Relaxed structures: I-42d CuGaSe2(101) on P-3m1 Ho2O2Se(0001)

3 cells of CuGaSe2(101) on 8 of Ho2O2Se(0001), with [11-1] along [1-100]; the film is strained by −0.8% and −3.4% in the plane and +2.0% along its normal. The learned potential PET-MAD placed the film on the substrate, for up to three pairs of terminations. DFT then relaxed up to 6 Å on each side of the interface, with the rest of the substrate held and the rest of the film rigid, and the same atoms of each slab alone.

The interface (30 Cu, 30 Ga, 48 Ho, 48 O and 84 Se atoms), relaxed in r2SCAN+rVV10:
240
Lattice="0 6.5639 0 -15.1587 0 0 0 0 60.48" pbc="T T F"
O -11.369 2.188 7.631
O -7.579 2.188 7.631
O -3.79 2.188 7.631
O 0 2.188 7.631
O -13.264 5.47 7.631
O -9.474 5.47 7.631
O -5.684 5.47 7.631
O -1.895 5.47 7.631
Ho -13.265 1.093 8.207
Ho -9.476 1.093 8.207
Ho -5.686 1.093 8.207
Ho -1.896 1.093 8.207
Ho -11.37 4.375 8.207
Ho -7.581 4.375 8.207
Ho -3.791 4.375 8.207
Ho -0.001 4.375 8.207
Se -11.37 0.002 10.207
Se -7.58 0.002 10.207
Se -3.79 0.002 10.207
Se -0.001 0.002 10.207
Se -13.264 3.284 10.207
Se -9.475 3.284 10.207
Se -5.685 3.284 10.207
Se -1.895 3.284 10.207
Ho -11.373 2.187 12.206
Ho -7.583 2.187 12.206
Ho -3.794 2.187 12.206
Ho -0.004 2.187 12.206
Ho -13.268 5.468 12.206
Ho -9.478 5.468 12.206
Ho -5.689 5.468 12.206
Ho -1.899 5.468 12.206
O -13.264 1.094 12.788
O -9.474 1.094 12.788
O -5.684 1.094 12.788
O -1.895 1.094 12.788
O -11.369 4.376 12.788
O -7.579 4.376 12.788
O -3.79 4.376 12.788
O 0 4.376 12.788
O -11.369 2.188 14.48
O -7.579 2.188 14.48
O -3.79 2.188 14.48
O 0 2.188 14.48
O -13.264 5.47 14.48
O -9.474 5.47 14.48
O -5.684 5.47 14.48
O -1.895 5.47 14.48
Ho -13.264 1.094 15.041
Ho -9.474 1.094 15.041
Ho -5.684 1.094 15.041
Ho -1.895 1.094 15.041
Ho -11.369 4.376 15.041
Ho -7.579 4.376 15.041
Ho -3.79 4.376 15.041
Ho 0 4.376 15.041
Se -11.369 0 17.006
Se -7.579 0 17.006
Se -3.79 0 17.006
Se 0 0 17.006
Se -13.264 3.282 17.006
Se -9.474 3.282 17.006
Se -5.684 3.282 17.006
Se -1.895 3.282 17.006
Ho -11.369 2.188 18.971
Ho -7.579 2.188 18.971
Ho -3.79 2.188 18.971
Ho 0 2.188 18.971
Ho -13.264 5.47 18.971
Ho -9.474 5.47 18.971
Ho -5.684 5.47 18.971
Ho -1.895 5.47 18.971
O -13.264 1.094 19.532
O -9.474 1.094 19.532
O -5.684 1.094 19.532
O -1.895 1.094 19.532
O -11.369 4.376 19.532
O -7.579 4.376 19.532
O -3.79 4.376 19.532
O 0 4.376 19.532
O -11.369 2.188 21.224
O -7.579 2.188 21.224
O -3.79 2.188 21.224
O 0 2.188 21.224
O -13.264 5.47 21.224
O -9.474 5.47 21.224
O -5.684 5.47 21.224
O -1.895 5.47 21.224
Ho -13.263 1.089 21.788
Ho -9.476 1.095 21.784
Ho -5.684 1.094 21.779
Ho -1.893 1.097 21.79
Ho -11.367 4.379 21.782
Ho -7.579 4.372 21.787
Ho -3.788 4.373 21.787
Ho -0.004 4.377 21.787
Se -7.576 0.007 23.722
Se -5.65 3.249 23.725
Se -9.521 3.287 23.747
Se -0.005 6.539 23.745
Se -3.793 0.01 23.769
Se -13.252 3.285 23.776
Se -1.887 3.303 23.771
Se -11.359 6.553 23.759
Ho -7.63 2.193 25.648
Ho -15.121 2.145 25.693
Ho -5.675 5.402 25.655
Ho -13.264 5.463 25.71
Ho -9.41 5.507 25.721
Ho -11.38 2.15 25.775
Ho -3.739 2.186 25.777
Ho -1.961 5.514 25.78
O -7.517 4.333 26.051
O -13.245 0.988 26.167
O -1.796 1.142 26.171
O -9.499 1.124 26.258
O -5.777 1.082 26.275
O -3.821 4.329 26.279
O -11.352 4.41 26.369
O -0.082 4.453 26.369
Cu -5.891 1.189 28.208
Cu -0.466 3.943 28.216
Cu -10.905 4.814 28.254
Se -3.633 0.464 28.534
Se -13.619 2.616 28.567
Se -8.585 4.939 28.608
Cu -14.198 0.669 29.693
Cu -9.306 3.012 29.657
Cu -4.154 5.091 29.716
Se -2.178 3.79 29.806
Se -7.364 1.623 29.919
Se -12.323 5.836 29.873
Ga -2.782 1.508 30.461
Ga -13.006 3.642 30.592
Ga -7.935 5.938 30.618
Se -0.734 0.457 31.236
Se -10.904 2.605 31.264
Se -5.828 4.883 31.277
Ga -11.349 0.331 31.842
Ga -1.248 4.763 31.842
Ga -6.269 2.606 31.857
Se -4.202 1.536 32.442
Se -14.395 3.67 32.54
Se -9.33 5.84 32.56
Cu -9.833 3.59 33.142
Cu -14.876 1.429 33.157
Cu -4.738 5.882 33.156
Se -12.846 0.351 33.749
Se -7.793 2.539 33.749
Se -2.74 4.727 33.749
Cu -8.311 0.313 34.408
Cu -3.258 2.501 34.408
Cu -13.364 4.689 34.408
Se -1.199 1.468 35.011
Se -11.305 3.656 35.011
Se -6.252 5.844 35.011
Ga -11.833 1.422 35.661
Ga -6.78 3.61 35.661
Ga -1.727 5.798 35.661
Se -9.768 0.36 36.295
Se -4.715 2.548 36.295
Se -14.821 4.736 36.295
Ga -5.247 0.315 36.952
Ga -0.195 2.503 36.952
Ga -10.3 4.691 36.952
Se -13.306 1.412 37.58
Se -8.253 3.6 37.58
Se -3.2 5.788 37.58
Cu -8.799 1.378 38.226
Cu -3.746 3.566 38.226
Cu -13.852 5.754 38.226
Se -6.761 0.304 38.841
Se -1.708 2.492 38.841
Se -11.813 4.68 38.841
Cu -2.225 0.266 39.499
Cu -12.331 2.454 39.499
Cu -7.278 4.642 39.499
Se -10.272 1.421 40.102
Se -5.22 3.609 40.102
Se -0.167 5.797 40.102
Ga -5.748 1.375 40.752
Ga -0.695 3.563 40.752
Ga -10.801 5.751 40.752
Se -3.683 0.313 41.387
Se -13.788 2.501 41.387
Se -8.736 4.689 41.387
Ga -14.321 0.268 42.044
Ga -9.268 2.456 42.044
Ga -4.215 4.644 42.044
Se -7.221 1.365 42.672
Se -2.168 3.553 42.672
Se -12.274 5.741 42.672
Cu -2.714 1.331 43.317
Cu -12.82 3.519 43.317
Cu -7.767 5.707 43.317
Se -0.675 0.257 43.932
Se -10.781 2.445 43.932
Se -5.728 4.633 43.932
Cu -11.299 0.219 44.591
Cu -6.246 2.407 44.591
Cu -1.193 4.595 44.591
Se -4.187 1.374 45.194
Se -14.293 3.562 45.194
Se -9.24 5.75 45.194
Ga -14.821 1.328 45.843
Ga -9.768 3.516 45.843
Ga -4.716 5.704 45.843
Se -12.756 0.266 46.478
Se -7.703 2.454 46.478
Se -2.65 4.642 46.478
Ga -8.236 0.221 47.135
Ga -3.183 2.409 47.135
Ga -13.289 4.597 47.135
Se -1.139 1.31 47.758
Se -11.244 3.498 47.758
Se -6.191 5.686 47.758
Cu -11.726 1.257 48.414
Cu -6.674 3.445 48.414
Cu -1.621 5.633 48.414
Se -9.715 0.141 49.029
Se -4.662 2.329 49.029
Se -14.768 4.517 49.029
Cu -5.342 0.127 49.768
Cu -0.289 2.315 49.768
Cu -10.395 4.503 49.768
Se -13.332 1.23 50.18
Se -8.279 3.418 50.18
Se -3.226 5.606 50.18
Ga -8.661 1.15 50.981
Ga -3.608 3.338 50.981
Ga -13.714 5.526 50.981
Ga -1.681 0.116 51.597
Ga -11.787 2.304 51.597
Ga -6.734 4.492 51.597
Se -6.598 0.25 51.79
Se -1.545 2.438 51.79
Se -11.651 4.626 51.79
Se -10.186 1.154 52.798
Se -5.133 3.342 52.798
Se -0.08 5.53 52.798

The strained slab of I-42d CuGaSe2(101) alone (30 Cu, 30 Ga and 60 Se atoms), relaxed in r2SCAN+rVV10:
120
Lattice="0 6.5639 0 -15.1587 0 0 0 0 38.4" pbc="T T F"
Se -3.38 0.507 6.962
Se -13.486 2.695 6.962
Se -8.433 4.883 6.963
Cu -5.447 1.018 7.633
Cu -0.394 3.206 7.633
Cu -10.5 5.394 7.633
Cu -14.313 0.963 8.276
Cu -9.261 3.151 8.276
Cu -4.208 5.339 8.276
Se -7.413 1.565 8.608
Se -2.36 3.753 8.608
Se -12.466 5.941 8.607
Ga -2.851 1.418 9.107
Ga -12.957 3.606 9.107
Ga -7.904 5.794 9.107
Se -0.749 0.436 9.881
Se -10.854 2.624 9.881
Se -5.801 4.812 9.881
Ga -11.318 0.346 10.512
Ga -6.266 2.534 10.512
Ga -1.213 4.722 10.512
Se -4.224 1.445 11.126
Se -14.329 3.633 11.126
Se -9.277 5.821 11.126
Cu -14.863 1.415 11.791
Cu -9.81 3.603 11.791
Cu -4.758 5.791 11.791
Se -12.836 0.313 12.391
Se -7.783 2.501 12.391
Se -2.73 4.689 12.391
Cu -8.301 0.275 13.05
Cu -3.248 2.463 13.05
Cu -13.354 4.651 13.05
Se -1.189 1.43 13.653
Se -11.295 3.618 13.653
Se -6.242 5.806 13.653
Ga -11.823 1.384 14.302
Ga -6.77 3.572 14.302
Ga -1.718 5.76 14.302
Se -9.758 0.322 14.937
Se -4.705 2.51 14.937
Se -14.811 4.698 14.937
Ga -5.238 0.277 15.594
Ga -0.185 2.465 15.594
Ga -10.29 4.653 15.594
Se -13.296 1.375 16.222
Se -8.243 3.563 16.222
Se -3.191 5.75 16.222
Cu -8.79 1.34 16.868
Cu -3.737 3.528 16.868
Cu -13.842 5.716 16.868
Se -6.751 0.266 17.482
Se -1.698 2.454 17.482
Se -11.804 4.642 17.482
Cu -2.216 0.228 18.141
Cu -12.322 2.416 18.141
Cu -7.269 4.604 18.141
Se -10.263 1.383 18.744
Se -5.21 3.571 18.744
Se -0.157 5.759 18.744
Ga -5.738 1.337 19.394
Ga -0.685 3.525 19.394
Ga -10.791 5.713 19.394
Se -3.673 0.275 20.029
Se -13.778 2.463 20.029
Se -8.726 4.651 20.029
Ga -14.311 0.23 20.685
Ga -9.258 2.418 20.685
Ga -4.205 4.606 20.685
Se -7.211 1.327 21.314
Se -2.158 3.515 21.314
Se -12.264 5.703 21.314
Cu -2.704 1.293 21.959
Cu -12.81 3.481 21.959
Cu -7.757 5.669 21.959
Se -0.666 0.219 22.574
Se -10.771 2.407 22.574
Se -5.718 4.595 22.574
Cu -11.289 0.181 23.233
Cu -6.236 2.369 23.233
Cu -1.183 4.557 23.233
Se -4.177 1.336 23.836
Se -14.283 3.524 23.836
Se -9.23 5.712 23.836
Ga -14.812 1.29 24.485
Ga -9.759 3.478 24.485
Ga -4.706 5.666 24.485
Se -12.746 0.228 25.12
Se -7.693 2.416 25.12
Se -2.64 4.604 25.12
Ga -8.226 0.183 25.777
Ga -3.173 2.371 25.777
Ga -13.279 4.559 25.777
Se -1.129 1.273 26.399
Se -11.235 3.461 26.399
Se -6.182 5.649 26.399
Cu -11.717 1.22 27.056
Cu -6.664 3.408 27.056
Cu -1.611 5.596 27.056
Se -9.706 0.103 27.67
Se -4.653 2.292 27.67
Se -14.758 4.479 27.67
Cu -5.332 0.09 28.41
Cu -0.279 2.278 28.41
Cu -10.385 4.466 28.41
Se -13.322 1.192 28.822
Se -8.269 3.38 28.822
Se -3.216 5.568 28.822
Ga -8.651 1.112 29.623
Ga -3.598 3.3 29.623
Ga -13.704 5.488 29.623
Ga -1.671 0.078 30.239
Ga -11.777 2.266 30.239
Ga -6.724 4.454 30.239
Se -6.588 0.212 30.432
Se -1.535 2.4 30.432
Se -11.641 4.588 30.432
Se -10.176 1.117 31.44
Se -5.123 3.305 31.44
Se -0.07 5.493 31.44

The interface (30 Cu, 30 Ga, 48 Ho, 48 O and 84 Se atoms), relaxed in r2SCAN+rVV10:
240
Lattice="0 6.5639 0 -15.1587 0 0 0 0 60.48" pbc="T T F"
O -11.369 2.188 7.722
O -7.579 2.188 7.722
O -3.79 2.188 7.722
O 0 2.188 7.722
O -13.264 5.47 7.722
O -9.474 5.47 7.722
O -5.684 5.47 7.722
O -1.895 5.47 7.722
Ho -13.265 1.093 8.297
Ho -9.476 1.093 8.297
Ho -5.686 1.093 8.297
Ho -1.896 1.093 8.297
Ho -11.37 4.375 8.297
Ho -7.581 4.375 8.297
Ho -3.791 4.375 8.297
Ho -0.001 4.375 8.297
Se -11.37 0.002 10.297
Se -7.58 0.002 10.297
Se -3.79 0.002 10.297
Se -0.001 0.002 10.297
Se -13.264 3.284 10.297
Se -9.475 3.284 10.297
Se -5.685 3.284 10.297
Se -1.895 3.284 10.297
Ho -11.373 2.187 12.296
Ho -7.583 2.187 12.296
Ho -3.794 2.187 12.296
Ho -0.004 2.187 12.296
Ho -13.268 5.468 12.296
Ho -9.478 5.468 12.296
Ho -5.689 5.468 12.296
Ho -1.899 5.468 12.296
O -13.264 1.094 12.878
O -9.474 1.094 12.878
O -5.684 1.094 12.878
O -1.895 1.094 12.878
O -11.369 4.376 12.878
O -7.579 4.376 12.878
O -3.79 4.376 12.878
O 0 4.376 12.878
O -11.369 2.188 14.57
O -7.579 2.188 14.57
O -3.79 2.188 14.57
O 0 2.188 14.57
O -13.264 5.47 14.57
O -9.474 5.47 14.57
O -5.684 5.47 14.57
O -1.895 5.47 14.57
Ho -13.264 1.094 15.131
Ho -9.474 1.094 15.131
Ho -5.684 1.094 15.131
Ho -1.895 1.094 15.131
Ho -11.369 4.376 15.131
Ho -7.579 4.376 15.131
Ho -3.79 4.376 15.131
Ho 0 4.376 15.131
Se -11.369 0 17.096
Se -7.579 0 17.096
Se -3.79 0 17.096
Se 0 0 17.096
Se -13.264 3.282 17.096
Se -9.474 3.282 17.096
Se -5.684 3.282 17.096
Se -1.895 3.282 17.096
Ho -11.369 2.188 19.061
Ho -7.579 2.188 19.061
Ho -3.79 2.188 19.061
Ho 0 2.188 19.061
Ho -13.264 5.47 19.061
Ho -9.474 5.47 19.061
Ho -5.684 5.47 19.061
Ho -1.895 5.47 19.061
O -13.264 1.094 19.622
O -9.474 1.094 19.622
O -5.684 1.094 19.622
O -1.895 1.094 19.622
O -11.369 4.376 19.622
O -7.579 4.376 19.622
O -3.79 4.376 19.622
O 0 4.376 19.622
O -11.369 2.188 21.314
O -7.579 2.188 21.314
O -3.79 2.188 21.314
O 0 2.188 21.314
O -13.264 5.47 21.314
O -9.474 5.47 21.314
O -5.684 5.47 21.314
O -1.895 5.47 21.314
Ho -13.262 1.094 21.878
Ho -9.471 1.088 21.878
Ho -5.69 1.098 21.875
Ho -1.892 1.095 21.867
Ho -15.157 4.374 21.867
Ho -11.377 4.374 21.881
Ho -7.576 4.381 21.883
Ho -3.778 4.38 21.864
Se -3.805 0.031 23.776
Se -5.643 3.323 23.789
Se -1.829 3.282 23.822
Se -15.144 6.549 23.841
Se -11.334 6.536 23.828
Se -7.639 0.042 23.946
Se -9.458 3.201 23.903
Se -13.327 3.293 23.852
Ho -1.954 5.491 25.691
Ho -11.485 2.128 25.8
Ho -3.725 2.224 25.758
Ho -7.323 2.368 25.791
Ho -13.184 5.505 25.785
Ho -5.605 5.569 25.832
Ho -0.036 2.084 25.892
Ho -9.551 5.227 25.931
O -1.946 1.041 26.225
O -13.287 1.085 26.22
O -11.501 4.28 26.231
O -3.709 4.363 26.188
O -7.4 4.451 26.281
O -5.593 1.23 26.371
O -0.136 4.493 26.775
O -10.425 0.427 26.913
Se -9.281 2.958 28.131
Se -0.068 0.916 28.564
Ga -15.121 5.065 28.614
Ga -10.145 0.804 28.715
Se -5.081 5.392 28.698
Se -3.045 1.991 29.266
Se -13.056 4.052 29.28
Se -8.102 6.306 29.334
Ga -4.976 3.251 29.572
Ga -13.706 1.88 30.091
Ga -8.621 4.145 30.122
Ga -3.464 6.345 30.143
Se -11.661 0.739 30.61
Se -1.494 5.041 30.609
Se -6.767 2.834 30.98
Cu -2.105 2.877 31.336
Cu -12.243 5.075 31.288
Cu -7.205 0.527 31.394
Se -0.043 1.82 32.007
Se -10.189 4.017 31.961
Se -5.048 6.231 32.003
Cu -10.693 1.763 32.568
Cu -5.556 3.999 32.648
Cu -0.567 6.118 32.565
Se -3.527 2.908 33.247
Se -13.649 5.102 33.229
Se -8.645 0.719 33.264
Ga -4.052 0.664 33.89
Ga -14.157 2.852 33.89
Ga -9.104 5.04 33.89
Se -12.092 1.79 34.524
Se -7.039 3.978 34.524
Se -1.986 6.166 34.524
Ga -7.572 1.744 35.181
Ga -2.519 3.933 35.181
Ga -12.624 6.12 35.181
Se -5.525 0.654 35.809
Se -0.472 2.842 35.809
Se -10.578 5.03 35.809
Cu -1.018 0.62 36.455
Cu -11.124 2.808 36.455
Cu -6.071 4.996 36.455
Se -9.085 1.734 37.07
Se -4.032 3.922 37.07
Se -14.138 6.11 37.07
Cu -4.55 1.696 37.728
Cu -14.656 3.884 37.728
Cu -9.603 6.072 37.728
Se -2.491 0.663 38.331
Se -12.597 2.851 38.331
Se -7.544 5.038 38.331
Ga -13.125 0.617 38.981
Ga -8.072 2.805 38.981
Ga -3.019 4.993 38.981
Se -6.007 1.743 39.616
Se -0.954 3.931 39.616
Se -11.06 6.119 39.616
Ga -1.486 1.698 40.273
Ga -11.592 3.885 40.273
Ga -6.539 6.073 40.273
Se -14.598 0.607 40.901
Se -9.545 2.795 40.901
Se -4.492 4.983 40.901
Cu -10.091 0.573 41.547
Cu -5.038 2.761 41.547
Cu -15.144 4.949 41.547
Se -3 1.687 42.161
Se -13.105 3.875 42.161
Se -8.053 6.063 42.161
Cu -13.623 1.649 42.82
Cu -8.57 3.837 42.82
Cu -3.517 6.024 42.82
Se -11.564 0.616 43.423
Se -6.511 2.804 43.423
Se -1.459 4.992 43.423
Ga -7.04 0.57 44.072
Ga -1.987 2.758 44.072
Ga -12.093 4.946 44.072
Se -15.08 1.696 44.707
Se -10.027 3.884 44.707
Se -4.975 6.072 44.707
Ga -10.56 1.65 45.364
Ga -5.507 3.838 45.364
Ga -0.454 6.026 45.364
Se -8.513 0.56 45.992
Se -3.46 2.748 45.992
Se -13.566 4.936 45.992
Cu -4.006 0.526 46.638
Cu -14.112 2.714 46.638
Cu -9.059 4.902 46.638
Se -12.073 1.64 47.253
Se -7.02 3.828 47.253
Se -1.967 6.016 47.253
Cu -7.508 1.589 47.893
Cu -2.455 3.777 47.893
Cu -12.56 5.965 47.893
Se -5.462 0.553 48.528
Se -0.409 2.741 48.528
Se -10.515 4.929 48.528
Ga -0.925 0.503 49.158
Ga -11.031 2.691 49.158
Ga -5.978 4.879 49.158
Se -8.976 1.563 49.765
Se -3.923 3.751 49.765
Se -14.028 5.939 49.765
Ga -4.531 1.543 50.558
Ga -14.636 3.731 50.558
Ga -9.584 5.919 50.558
Se -2.459 0.324 51.025
Se -12.565 2.511 51.025
Se -7.512 4.699 51.025
Cu -12.511 0.11 51.391
Cu -7.458 2.298 51.391
Cu -2.405 4.486 51.391
Cu -1.544 2.132 51.99
Cu -11.65 4.32 51.99
Cu -6.597 6.508 51.99
Se -5.579 1.803 52.688
Se -0.526 3.991 52.688
Se -10.632 6.179 52.688

The strained slab of I-42d CuGaSe2(101) alone (30 Cu, 30 Ga and 60 Se atoms), relaxed in r2SCAN+rVV10:
120
Lattice="0 6.5639 0 -15.1587 0 0 0 0 38.4" pbc="T T F"
Se -14.758 0.858 6.957
Se -9.703 3.046 6.957
Se -4.651 5.234 6.957
Se -2.94 1.9 7.99
Se -13.046 4.087 7.991
Se -7.992 6.276 7.991
Ga -9.895 1.074 8.135
Ga -4.843 3.262 8.134
Ga -14.949 5.45 8.134
Ga -13.693 1.934 8.783
Ga -8.639 4.123 8.784
Ga -3.587 6.31 8.783
Se -11.72 0.713 9.577
Se -6.667 2.902 9.579
Se -1.615 5.089 9.578
Cu -7.192 0.599 10.056
Cu -2.14 2.787 10.055
Cu -12.244 4.974 10.055
Se -0.015 1.857 10.723
Se -10.12 4.045 10.723
Se -5.068 6.233 10.724
Cu -10.606 1.811 11.38
Cu -5.552 3.999 11.382
Cu -0.499 6.187 11.381
Se -8.574 0.722 12.005
Se -3.521 2.911 12.005
Se -13.626 5.098 12.005
Ga -4.035 0.669 12.645
Ga -14.14 2.857 12.645
Ga -9.087 5.045 12.645
Se -12.075 1.796 13.28
Se -7.022 3.984 13.28
Se -1.969 6.172 13.28
Ga -7.555 1.75 13.937
Ga -2.502 3.938 13.937
Ga -12.607 6.126 13.937
Se -5.508 0.66 14.565
Se -0.455 2.848 14.565
Se -10.56 5.036 14.565
Cu -1.001 0.626 15.211
Cu -11.107 2.814 15.211
Cu -6.054 5.002 15.211
Se -9.068 1.74 15.825
Se -4.015 3.928 15.825
Se -14.121 6.115 15.825
Cu -4.533 1.701 16.484
Cu -14.638 3.889 16.484
Cu -9.586 6.077 16.484
Se -2.474 0.668 17.087
Se -12.579 2.856 17.087
Se -7.527 5.044 17.087
Ga -13.108 0.623 17.737
Ga -8.055 2.81 17.737
Ga -3.002 4.998 17.737
Se -5.99 1.749 18.371
Se -0.937 3.937 18.371
Se -11.043 6.125 18.371
Ga -1.469 1.703 19.028
Ga -11.575 3.891 19.028
Ga -6.522 6.079 19.028
Se -14.581 0.613 19.656
Se -9.528 2.801 19.656
Se -4.475 4.989 19.656
Cu -10.074 0.579 20.302
Cu -5.021 2.767 20.302
Cu -15.127 4.955 20.302
Se -2.983 1.693 20.917
Se -13.088 3.881 20.917
Se -8.036 6.069 20.917
Cu -13.606 1.654 21.576
Cu -8.553 3.842 21.576
Cu -3.5 6.03 21.576
Se -11.547 0.621 22.179
Se -6.494 2.809 22.179
Se -1.442 4.997 22.179
Ga -7.023 0.575 22.828
Ga -1.97 2.763 22.828
Ga -12.076 4.951 22.828
Se -15.063 1.702 23.463
Se -10.01 3.889 23.463
Se -4.957 6.077 23.463
Ga -10.543 1.656 24.12
Ga -5.49 3.844 24.12
Ga -0.437 6.032 24.12
Se -8.496 0.566 24.748
Se -3.443 2.754 24.748
Se -13.549 4.942 24.748
Cu -3.989 0.531 25.394
Cu -14.095 2.72 25.394
Cu -9.042 4.907 25.394
Se -12.056 1.646 26.008
Se -7.003 3.833 26.008
Se -1.95 6.021 26.008
Cu -7.49 1.595 26.649
Cu -2.438 3.783 26.649
Cu -12.543 5.971 26.649
Se -5.445 0.559 27.283
Se -0.392 2.747 27.283
Se -10.498 4.935 27.283
Ga -0.908 0.509 27.913
Ga -11.014 2.697 27.913
Ga -5.961 4.885 27.913
Se -8.958 1.569 28.521
Se -3.905 3.757 28.521
Se -14.011 5.945 28.521
Ga -4.513 1.548 29.314
Ga -14.619 3.736 29.314
Ga -9.566 5.924 29.314
Se -2.442 0.329 29.78
Se -12.548 2.517 29.78
Se -7.495 4.705 29.78
Cu -12.493 0.116 30.146
Cu -7.441 2.304 30.146
Cu -2.388 4.492 30.146
Cu -1.527 2.138 30.746
Cu -11.633 4.326 30.746
Cu -6.58 6.514 30.746
Se -5.562 1.809 31.443
Se -0.509 3.997 31.443
Se -10.614 6.185 31.443
